Relaxed surfaces of KNb12C6O6 (P-31m)

Miller indices refer to the conventional cell with roughly a = 5.4 Å, c = 13.9 Å. A slab's termination, or an adsorbate's site, needn't be the most stable one. Unless it was free, the lattice is the bulk crystal's, which may come from another functional.

A (0001) slab (12 C, 2 K, 24 Nb and 12 O atoms), relaxed in r2SCAN:
50
Lattice="5.421 0 0 0 9.3894 0 0 0 29.5973" pbc="T T F"
K 5.416 0 8.059
O 3.627 0 9.939
O 0.897 1.54 9.943
O 0.897 7.849 9.943
O 3.62 3.117 9.975
O 0.907 4.695 9.976
O 3.62 6.273 9.975
Nb 1.826 0 11.103
Nb 4.513 1.577 11.104
Nb 1.806 3.129 11.06
Nb 4.516 4.695 11.057
Nb 1.806 6.26 11.06
Nb 4.513 7.812 11.104
C 0.006 0 12.345
C 2.711 1.57 12.345
C 0.004 3.135 12.332
C 2.711 4.695 12.321
C 0.004 6.255 12.332
C 2.711 7.819 12.345
Nb 3.618 0 13.534
Nb 0.908 1.567 13.529
Nb 3.614 3.132 13.52
Nb 0.904 4.695 13.514
Nb 3.614 6.257 13.52
Nb 0.908 7.823 13.529
Nb 1.807 0 16.083
Nb 4.517 1.563 16.078
Nb 1.803 3.128 16.068
Nb 4.513 4.695 16.064
Nb 1.803 6.261 16.068
Nb 4.517 7.827 16.078
C 0 0 17.276
C 2.706 1.56 17.265
C 0 3.124 17.252
C 2.705 4.695 17.252
C 0 6.265 17.252
C 2.706 7.829 17.265
Nb 3.616 0 18.541
Nb 0.904 1.565 18.538
Nb 3.618 3.118 18.493
Nb 0.884 4.695 18.494
Nb 3.618 6.272 18.493
Nb 0.904 7.824 18.538
O 1.804 0 19.621
O 4.512 1.578 19.622
O 4.512 7.812 19.622
O 1.813 3.154 19.655
O 4.504 4.695 19.658
O 1.813 6.235 19.655
K 2.715 4.695 21.538

A (11-23) slab (30 C, 5 K, 60 Nb and 30 O atoms), relaxed in r2SCAN:
125
Lattice="9.3894 0 0 -4.6947 16.2224 0 0 0 25.5767" pbc="T T F"
O -1.566 8.557 7.763
O 1.566 8.557 7.763
C 1.564 0.68 7.943
C 4.695 0.689 7.946
C 7.826 0.68 7.943
O 4.695 8.529 8.001
Nb -1.565 15.474 8.001
Nb 1.565 15.474 8.001
Nb 4.695 15.462 7.995
C -1.559 11.329 8.074
C 1.559 11.329 8.074
C 4.695 11.297 8.084
K 0 6.243 8.18
Nb 3.095 9.738 8.212
Nb 6.295 9.738 8.212
Nb 0 9.857 8.233
Nb 0 2.183 8.316
Nb 3.127 2.202 8.312
Nb 6.262 2.202 8.312
O 4.695 3.636 8.418
O 1.543 3.67 8.408
O 7.846 3.67 8.408
Nb -3.131 12.753 8.377
Nb 0 12.786 8.391
Nb 3.131 12.753 8.377
Nb 1.565 0.611 10.24
Nb 4.695 0.609 10.237
Nb 7.824 0.611 10.24
O 0 9.749 10.194
O 3.136 9.72 10.161
O 6.253 9.72 10.161
C 0 2.101 10.402
C 3.129 2.095 10.398
C 6.26 2.095 10.398
Nb -1.578 11.233 10.387
Nb 1.578 11.233 10.387
Nb 4.695 11.238 10.403
Nb 4.695 3.639 10.504
Nb 1.574 3.652 10.516
Nb 7.815 3.652 10.516
K 4.695 7.361 10.468
C -3.137 12.748 10.501
C 0 12.742 10.517
C 3.137 12.748 10.501
O 0 5.06 10.719
O 3.142 5.063 10.748
O 6.247 5.063 10.748
Nb -1.569 14.212 10.676
Nb 1.569 14.212 10.676
Nb 4.695 14.217 10.667
Nb 3.13 2.008 12.549
Nb 6.26 2.008 12.549
O -1.553 11.119 12.513
O 1.553 11.119 12.513
O 4.695 11.129 12.523
Nb 0 2.01 12.55
C 1.565 3.485 12.722
C 4.695 3.489 12.727
C 7.824 3.485 12.722
Nb -3.12 12.555 12.685
Nb 0 12.558 12.704
Nb 3.12 12.555 12.685
K 0 8.791 12.788
Nb 0 5.023 12.872
Nb 3.12 5.026 12.892
Nb 6.27 5.026 12.892
C -1.565 14.096 12.855
C 1.565 14.096 12.855
C 4.695 14.092 12.85
Nb -3.13 15.573 13.028
Nb 0 15.571 13.027
Nb 3.13 15.573 13.028
O -1.553 6.462 13.064
O 1.553 6.462 13.064
O 4.695 6.452 13.054
O -3.142 12.518 14.829
O 3.142 12.518 14.829
Nb 1.569 3.369 14.901
Nb 4.695 3.364 14.909
Nb 7.82 3.369 14.901
O 0 12.521 14.858
C 0 4.839 15.06
C 3.137 4.833 15.076
C 6.252 4.833 15.076
K 4.695 10.22 15.109
Nb -1.574 13.929 15.061
Nb 1.574 13.929 15.061
Nb 4.695 13.942 15.073
Nb -1.578 6.348 15.19
Nb 1.578 6.348 15.19
Nb 4.695 6.343 15.174
C -3.129 15.486 15.178
C 0 15.48 15.174
C 3.129 15.486 15.178
Nb 0 0.75 15.34
Nb 3.13 0.748 15.336
Nb 6.26 0.748 15.336
O 0 7.832 15.383
O 3.136 7.861 15.415
O 6.253 7.861 15.415
Nb 0 4.795 17.186
Nb 3.131 4.828 17.2
Nb 6.259 4.828 17.2
O -1.543 13.911 17.169
O 1.543 13.911 17.169
O 4.695 13.945 17.159
Nb 0 7.724 17.343
Nb -3.127 15.379 17.265
Nb 0 15.398 17.26
Nb 3.127 15.379 17.265
Nb 3.095 7.843 17.364
Nb 6.295 7.843 17.364
K 0 11.338 17.397
C -1.559 6.252 17.502
C 1.559 6.252 17.502
C 4.695 6.284 17.493
C 0 0.669 17.631
C 3.131 0.679 17.634
C 6.258 0.679 17.634
Nb 1.565 2.107 17.575
Nb 4.695 2.119 17.582
Nb 7.824 2.107 17.575
O 4.695 9.052 17.576
O -1.566 9.024 17.814
O 1.566 9.024 17.814

A (11-21) slab (24 C, 4 K, 48 Nb and 24 O atoms), relaxed in r2SCAN:
100
Lattice="9.3894 0 0 -4.6947 14.2966 0 0 0 27.9341" pbc="T T F"
O -1.608 9.576 7.685
O 1.608 9.576 7.685
O 4.695 9.108 8.279
Nb -3.124 10.286 8.642
Nb 3.124 10.286 8.642
Nb 0 10.408 8.661
C 4.695 11.81 8.943
C -1.533 11.867 9.096
C 1.533 11.867 9.096
Nb -3.145 13.077 9.772
Nb 0 13.143 9.814
Nb 3.145 13.077 9.772
Nb 0 1.472 10.305
Nb 3.132 1.469 10.308
Nb 6.258 1.469 10.308
K 4.695 7.532 10.466
O -3.128 9.644 10.514
O 3.128 9.644 10.514
O 0 9.652 10.474
C 1.565 2.851 10.711
C 4.695 2.856 10.718
C 7.824 2.851 10.711
Nb -1.574 10.995 11.188
Nb 1.574 10.995 11.188
Nb 4.695 11.023 11.19
Nb 0 4.151 11.549
Nb 3.111 4.147 11.553
Nb 6.278 4.147 11.553
C -3.13 12.395 11.787
C 0 12.378 11.797
C 3.13 12.395 11.787
O -1.556 5.528 12.102
O 1.556 5.528 12.102
O 4.695 5.517 12.089
Nb -1.566 13.724 12.415
Nb 1.566 13.724 12.415
Nb 4.695 13.729 12.42
K 0 7.889 12.658
Nb 1.565 2.052 12.88
Nb 4.695 2.053 12.885
Nb 7.824 2.052 12.88
O -1.545 10.213 13.181
O 1.545 10.213 13.181
O 4.695 10.228 13.181
C 0 3.412 13.501
C 3.126 3.404 13.503
C 6.263 3.404 13.503
Nb -3.119 11.513 13.8
Nb 0 11.519 13.829
Nb 3.119 11.513 13.8
Nb -1.576 4.839 14.134
Nb 1.576 4.839 14.134
Nb 4.695 4.834 14.106
C -1.568 12.948 14.431
C 1.568 12.948 14.431
C 4.695 12.94 14.433
O 0 6.124 14.753
O 3.15 6.139 14.753
O 6.24 6.139 14.753
Nb 4.695 0.002 15.049
Nb 1.565 0.003 15.054
Nb 7.824 0.003 15.054
K 4.695 8.463 15.276
Nb 0 2.623 15.515
Nb 3.129 2.628 15.519
Nb 6.261 2.628 15.519
O -3.139 10.824 15.832
O 0 10.835 15.845
O 3.139 10.824 15.832
C 1.565 3.957 16.147
C 4.695 3.974 16.138
C 7.825 3.957 16.147
Nb -1.583 12.205 16.381
Nb 1.583 12.205 16.381
Nb 4.695 12.201 16.385
Nb 0 5.329 16.744
Nb 3.121 5.358 16.746
Nb 6.269 5.358 16.746
C -3.13 13.501 17.223
C 0 13.497 17.217
C 3.13 13.501 17.223
O -1.566 6.708 17.421
O 1.566 6.708 17.421
O 4.695 6.7 17.46
K 0 8.82 17.468
Nb 0 0.583 17.629
Nb 3.132 0.587 17.626
Nb 6.258 0.587 17.626
Nb 4.695 3.209 18.12
Nb 1.549 3.276 18.163
Nb 7.84 3.276 18.163
C 3.162 4.485 18.838
C 6.228 4.485 18.838
C 0 4.542 18.991
Nb 4.695 5.944 19.273
Nb -1.571 6.066 19.292
Nb 1.571 6.066 19.292
O 0 7.245 19.655
O 3.087 6.776 20.249
O 6.303 6.776 20.249

A (11-22) slab (30 C, 5 K, 60 Nb and 30 O atoms), relaxed in r2SCAN with the first 44 atoms held:
125
Lattice="9.3894 0 0 0 15.0477 0 0 0 28.1521" pbc="T T F"
C 4.695 3.276 11.949
C 1.565 3.27 11.951
C 7.825 3.27 11.951
Nb 0 4.764 12.333
Nb 3.122 4.769 12.346
Nb 6.268 4.769 12.346
O 1.552 6.144 12.787
O 4.695 6.136 12.765
O 7.838 6.144 12.787
K 0 8.5 12.837
O 1.552 10.857 12.887
O 4.695 10.865 12.909
O 7.838 10.857 12.887
Nb 0 12.236 13.341
Nb 3.122 12.231 13.328
Nb 6.268 12.231 13.328
C 1.565 13.73 13.723
C 4.695 13.725 13.725
C 7.825 13.73 13.723
Nb 0 0.114 14.139
Nb 3.13 0.114 14.138
Nb 6.259 0.114 14.138
Nb 1.565 2.815 14.064
Nb 4.695 2.815 14.064
Nb 7.825 2.815 14.064
C 3.13 4.247 14.48
C 6.26 4.247 14.48
C 0 4.252 14.477
Nb 1.573 5.746 14.874
Nb 4.695 5.741 14.861
Nb 7.816 5.746 14.874
O 0 7.112 15.294
O 3.143 7.121 15.315
O 6.246 7.121 15.315
K 4.695 9.477 15.365
O 0 11.841 15.437
O 3.143 11.833 15.416
O 6.246 11.833 15.416
Nb 1.573 13.208 15.857
Nb 4.695 13.213 15.87
Nb 7.816 13.208 15.857
C 0 14.701 16.254
C 3.13 14.707 16.251
C 6.26 14.707 16.251
O 1.572 9.098 7.817
O 7.817 9.098 7.817
O 4.695 9.014 8.056
K 0 7.044 8.334
Nb 3.1 10.197 8.443
Nb 6.289 10.197 8.443
Nb 0 10.351 8.463
C 1.567 11.798 8.548
C 7.823 11.798 8.548
C 4.695 11.748 8.561
Nb 4.695 0.823 9.146
Nb 3.133 13.141 9.09
Nb 6.256 13.141 9.09
Nb 0 13.179 9.109
Nb 1.565 0.828 9.152
Nb 7.825 0.828 9.152
C 0 2.259 9.31
C 3.13 2.254 9.312
C 6.259 2.254 9.312
Nb 1.576 3.683 9.916
Nb 4.695 3.679 9.912
Nb 7.813 3.683 9.916
O 0 5.131 10.207
O 3.14 5.133 10.233
O 6.25 5.133 10.233
K 4.695 7.497 10.377
O 0 9.876 10.378
O 3.132 9.858 10.365
O 6.257 9.858 10.365
Nb 1.575 11.316 10.82
Nb 4.695 11.319 10.842
Nb 7.815 11.316 10.82
C 0 12.782 11.203
C 3.136 12.787 11.192
C 6.253 12.787 11.192
Nb 0 1.818 11.567
Nb 3.129 1.82 11.571
Nb 6.26 1.82 11.571
Nb 1.571 14.203 11.599
Nb 4.695 14.206 11.592
Nb 7.819 14.203 11.599
Nb 1.565 1.11 16.635
Nb 4.695 1.107 16.64
Nb 7.824 1.11 16.635
Nb 0 3.766 16.599
Nb 3.126 3.771 16.599
Nb 6.263 3.771 16.599
C 1.56 5.186 17.01
C 4.695 5.196 17.002
C 7.829 5.186 17.01
Nb 0 6.65 17.375
Nb 3.117 6.661 17.389
Nb 6.272 6.661 17.389
K 0 10.482 17.814
O 1.558 8.105 17.866
O 4.695 8.087 17.882
O 7.832 8.105 17.866
O 1.545 12.845 17.945
O 7.845 12.845 17.945
O 4.695 12.875 17.94
Nb 0 14.29 18.287
Nb 3.128 14.265 18.285
Nb 6.262 14.265 18.285
C 1.567 0.666 18.888
C 4.695 0.653 18.885
C 7.823 0.666 18.888
Nb 0 2.095 19.057
Nb 3.132 2.088 19.055
Nb 6.257 2.088 19.055
Nb 1.551 4.821 19.108
Nb 4.695 4.755 19.081
Nb 7.838 4.821 19.108
C 3.157 6.129 19.596
C 6.232 6.129 19.596
C 0 6.201 19.716
Nb 4.695 7.642 19.79
Nb 1.573 7.76 19.799
Nb 7.816 7.76 19.799
O 0 8.956 20.047
O 3.093 8.623 20.613
O 6.297 8.623 20.613

A (11-22) slab (30 C, 5 K, 60 Nb and 30 O atoms), relaxed in r2SCAN:
125
Lattice="9.3894 0 0 0 15.0477 0 0 0 28.2777" pbc="T T F"
Nb 0 1.871 8.034
Nb 3.136 1.889 8.004
Nb 6.254 1.889 8.004
C 1.565 3.25 8.138
C 7.824 3.25 8.138
C 4.695 3.269 8.137
Nb 0 4.66 8.764
Nb 3.126 4.681 8.763
Nb 6.264 4.681 8.763
O 1.54 6.113 9.086
O 4.695 6.082 9.101
O 7.849 6.113 9.086
O 1.564 10.979 9.1
O 7.825 10.979 9.1
K 0 8.631 9.231
O 4.695 10.903 9.336
Nb 3.099 12.06 9.74
Nb 6.291 12.06 9.74
Nb 0 12.181 9.789
C 1.565 13.638 9.88
C 4.695 13.612 9.865
C 7.825 13.638 9.88
Nb 3.124 0.024 10.233
Nb 6.266 0.024 10.233
Nb 0 0.037 10.289
Nb 1.565 2.791 10.4
Nb 4.695 2.793 10.389
Nb 7.824 2.791 10.4
C 0 4.24 10.803
C 3.13 4.235 10.798
C 6.259 4.235 10.798
Nb 4.695 5.743 11.156
Nb 1.573 5.751 11.171
Nb 7.816 5.751 11.171
O 0 7.109 11.588
O 3.144 7.106 11.62
O 6.245 7.106 11.62
K 4.695 9.406 11.666
O 0 11.776 11.687
O 3.133 11.754 11.651
O 6.257 11.754 11.651
Nb 1.589 13.229 12.137
Nb 4.695 13.238 12.137
Nb 7.801 13.229 12.137
C 0 14.698 12.414
C 3.137 14.715 12.379
C 6.253 14.715 12.379
Nb 1.569 1.065 12.825
Nb 4.695 1.064 12.806
Nb 7.82 1.065 12.825
Nb 0 3.799 12.901
Nb 3.131 3.796 12.903
Nb 6.258 3.796 12.903
C 1.567 5.231 13.313
C 4.695 5.234 13.321
C 7.823 5.231 13.313
Nb 0 6.724 13.695
Nb 3.122 6.724 13.721
Nb 6.267 6.724 13.721
O 1.55 8.13 14.082
O 4.695 8.124 14.082
O 7.839 8.13 14.082
K 0 10.453 14.139
O 1.55 12.777 14.196
O 4.695 12.783 14.196
O 7.839 12.777 14.196
Nb 0 14.183 14.583
Nb 3.122 14.183 14.557
Nb 6.267 14.183 14.557
C 1.567 0.628 14.964
C 4.695 0.625 14.956
C 7.823 0.628 14.964
Nb 0 2.059 15.376
Nb 3.131 2.063 15.375
Nb 6.258 2.063 15.375
Nb 1.569 4.794 15.453
Nb 4.695 4.795 15.472
Nb 7.82 4.794 15.453
C 0 6.208 15.863
C 3.137 6.192 15.899
C 6.253 6.192 15.899
Nb 1.589 7.677 16.141
Nb 4.695 7.669 16.14
Nb 7.801 7.677 16.141
O 0 9.131 16.591
O 3.133 9.153 16.627
O 6.257 9.153 16.627
K 4.695 11.501 16.612
O 0 13.797 16.689
O 3.144 13.8 16.658
O 6.245 13.8 16.658
Nb 1.573 0.108 17.107
Nb 4.695 0.116 17.122
Nb 7.816 0.108 17.107
C 0 1.619 17.475
C 3.13 1.624 17.479
C 6.259 1.624 17.479
Nb 1.565 3.068 17.878
Nb 4.695 3.066 17.889
Nb 7.824 3.068 17.878
Nb 0 5.821 17.988
Nb 3.124 5.835 18.045
Nb 6.266 5.835 18.045
C 1.565 7.269 18.398
C 4.695 7.295 18.413
C 7.825 7.269 18.398
Nb 0 8.725 18.489
Nb 3.099 8.847 18.538
Nb 6.291 8.847 18.538
O 4.695 10.003 18.942
K 0 12.275 19.046
O 1.564 9.928 19.178
O 7.825 9.928 19.178
O 1.54 14.794 19.191
O 4.695 14.824 19.177
O 7.849 14.794 19.191
Nb 0 1.199 19.514
Nb 3.126 1.178 19.515
Nb 6.264 1.178 19.515
C 1.565 2.609 20.14
C 4.695 2.589 20.141
C 7.824 2.609 20.14
Nb 0 3.988 20.244
Nb 3.136 3.969 20.274
Nb 6.254 3.969 20.274

A (11-20) slab (24 C, 4 K, 48 Nb and 24 O atoms), relaxed in r2SCAN:
100
Lattice="9.3894 0 0 0 14.0373 0 0 0 27.3208" pbc="T T F"
O 1.594 9.467 7.798
O 7.795 9.467 7.798
O 4.695 8.905 8.264
Nb 0 1.108 8.92
Nb 3.14 1.117 8.892
Nb 6.25 1.117 8.892
Nb 3.149 10.023 8.857
Nb 6.24 10.023 8.857
Nb 0 10.084 8.877
C 4.695 11.445 9.405
C 1.564 2.358 9.48
C 4.695 2.373 9.485
C 7.825 2.358 9.48
C 1.532 11.455 9.587
C 7.857 11.455 9.587
K 4.695 7.013 10.197
Nb 3.133 12.672 10.345
Nb 6.256 12.672 10.345
Nb 0 12.656 10.414
Nb 3.108 3.463 10.549
Nb 6.281 3.463 10.549
O 0 9.071 10.532
Nb 0 3.468 10.554
O 3.13 9.073 10.585
O 6.26 9.073 10.585
O 1.552 4.72 11.347
O 4.695 4.709 11.321
O 7.837 4.72 11.347
Nb 1.561 1.166 11.465
Nb 4.695 1.167 11.453
Nb 7.828 1.166 11.465
Nb 1.588 10.297 11.487
Nb 4.695 10.328 11.478
Nb 7.802 10.297 11.487
C 3.125 11.612 12.247
C 6.265 11.612 12.247
C 0 2.389 12.344
C 3.125 2.383 12.335
C 6.265 2.383 12.335
K 0 6.961 12.333
C 0 11.573 12.293
Nb 1.565 12.774 13.147
Nb 4.695 12.769 13.132
Nb 7.824 12.774 13.147
Nb 1.571 3.68 13.218
Nb 4.695 3.686 13.17
Nb 7.819 3.68 13.218
O 1.532 9.171 13.294
O 4.695 9.181 13.281
O 7.858 9.171 13.294
O 0 4.856 14.04
O 3.163 4.866 14.027
O 6.226 4.866 14.027
Nb 3.124 10.357 14.103
Nb 6.266 10.357 14.103
Nb 0 1.269 14.189
Nb 3.13 1.263 14.174
Nb 6.26 1.263 14.174
Nb 0 10.352 14.151
C 4.695 2.465 15.028
K 4.695 7.076 14.988
C 4.695 11.648 14.977
C 1.57 11.654 14.986
C 7.82 11.654 14.986
C 1.57 2.426 15.074
C 7.819 2.426 15.074
Nb 0 3.709 15.843
Nb 3.107 3.74 15.833
Nb 6.282 3.74 15.833
Nb 0 12.871 15.868
Nb 3.133 12.871 15.856
Nb 6.256 12.871 15.856
O 0 9.328 16
O 3.143 9.317 15.974
O 6.247 9.317 15.974
O 1.565 4.964 16.736
O 7.825 4.964 16.736
O 4.695 4.966 16.789
Nb 1.586 10.574 16.772
Nb 4.695 10.569 16.767
Nb 7.803 10.574 16.772
Nb 4.695 1.381 16.907
Nb 1.562 1.365 16.975
Nb 7.828 1.365 16.975
K 0 7.025 17.124
C 3.163 2.582 17.734
C 6.227 2.582 17.734
C 0 11.664 17.836
C 3.131 11.68 17.841
C 6.259 11.68 17.841
C 0 2.592 17.915
Nb 4.695 3.954 18.444
Nb 1.555 12.92 18.429
Nb 4.695 12.929 18.401
Nb 7.834 12.92 18.429
Nb 1.545 4.014 18.463
Nb 7.844 4.014 18.463
O 0 5.133 19.057
O 3.1 4.57 19.522
O 6.289 4.57 19.522

A (2-1-11) slab (24 C, 4 K, 48 Nb and 24 O atoms), relaxed in r2SCAN with the first 49 atoms held:
100
Lattice="9.3894 0 0 4.6947 14.2966 0 0 0 28.9423" pbc="T T F"
Nb 1.573 2.448 12.075
Nb 7.816 2.448 12.075
Nb 4.695 2.451 12.061
Nb 4.695 14.177 12.494
Nb 7.825 14.177 12.495
Nb 10.954 14.177 12.495
C 6.26 10.341 12.674
C 9.389 10.335 12.673
C 12.519 10.341 12.674
O 4.695 7.83 13.125
O 7.838 7.834 13.103
O 10.941 7.834 13.103
O 3.143 3.379 13.178
O 6.246 3.379 13.178
O 9.389 3.384 13.156
C 1.565 0.873 13.607
C 4.695 0.879 13.608
C 7.825 0.873 13.607
Nb 4.695 11.333 13.786
Nb 7.825 11.333 13.786
Nb 10.954 11.333 13.786
Nb 3.122 8.765 14.206
Nb 6.268 8.765 14.206
Nb 9.389 8.763 14.22
K 4.695 5.35 14.471
Nb 3.122 1.934 14.737
Nb 6.268 1.934 14.737
Nb 9.389 1.937 14.723
Nb 6.259 13.663 15.156
Nb 9.389 13.663 15.156
Nb 12.52 13.663 15.156
C 4.695 9.821 15.334
C 7.825 9.827 15.336
C 10.954 9.827 15.336
O 1.552 2.865 15.84
O 4.695 2.87 15.817
O 7.838 2.865 15.84
O 3.143 7.32 15.764
O 6.246 7.32 15.764
O 9.389 7.316 15.787
C 3.13 0.359 16.268
C 6.26 0.359 16.268
C 9.389 0.365 16.269
Nb 6.259 10.819 16.447
Nb 9.389 10.819 16.448
Nb 12.52 10.819 16.447
Nb 4.695 8.249 16.881
Nb 7.816 8.251 16.867
Nb 10.962 8.251 16.867
O 7.801 9.299 7.834
O 10.978 9.299 7.834
O 4.695 8.729 8.108
Nb 6.247 9.653 8.996
Nb 9.389 9.686 9.012
Nb 12.532 9.653 8.996
K 4.695 6.436 9.249
C 4.695 10.892 9.871
Nb 1.555 0.407 10.039
Nb 7.835 0.407 10.039
C 7.85 10.873 10.015
C 10.928 10.873 10.015
Nb 4.695 0.417 10.05
O 3.14 8.292 10.428
O 6.25 8.292 10.428
O 9.389 8.314 10.402
C 3.124 1.544 10.819
C 6.265 1.544 10.819
C 9.389 1.546 10.832
Nb 6.251 11.84 11.072
Nb 9.389 11.829 11.104
Nb 12.528 11.84 11.072
Nb 4.695 9.307 11.605
Nb 7.806 9.298 11.593
Nb 10.973 9.298 11.593
K 9.389 5.925 12.226
K 9.389 4.715 16.904
Nb 1.59 1.392 17.358
Nb 4.695 1.428 17.351
Nb 7.799 1.392 17.358
Nb 4.695 13.183 17.877
Nb 7.814 13.159 17.857
Nb 10.965 13.159 17.857
C 3.131 9.169 18.116
C 6.258 9.169 18.116
C 9.389 9.157 18.115
O 3.136 2.349 18.549
O 6.253 2.349 18.549
O 9.389 2.422 18.465
C 9.389 14.123 18.813
Nb 4.695 10.339 18.885
Nb 7.822 10.285 18.904
Nb 10.957 10.285 18.904
C 6.258 14.122 19.055
C 12.52 14.122 19.055
Nb 9.389 1.097 19.906
Nb 3.053 1.051 19.996
Nb 6.336 1.051 19.996
O 1.582 1.802 20.965
O 7.807 1.802 20.965
O 4.695 1.047 21.11
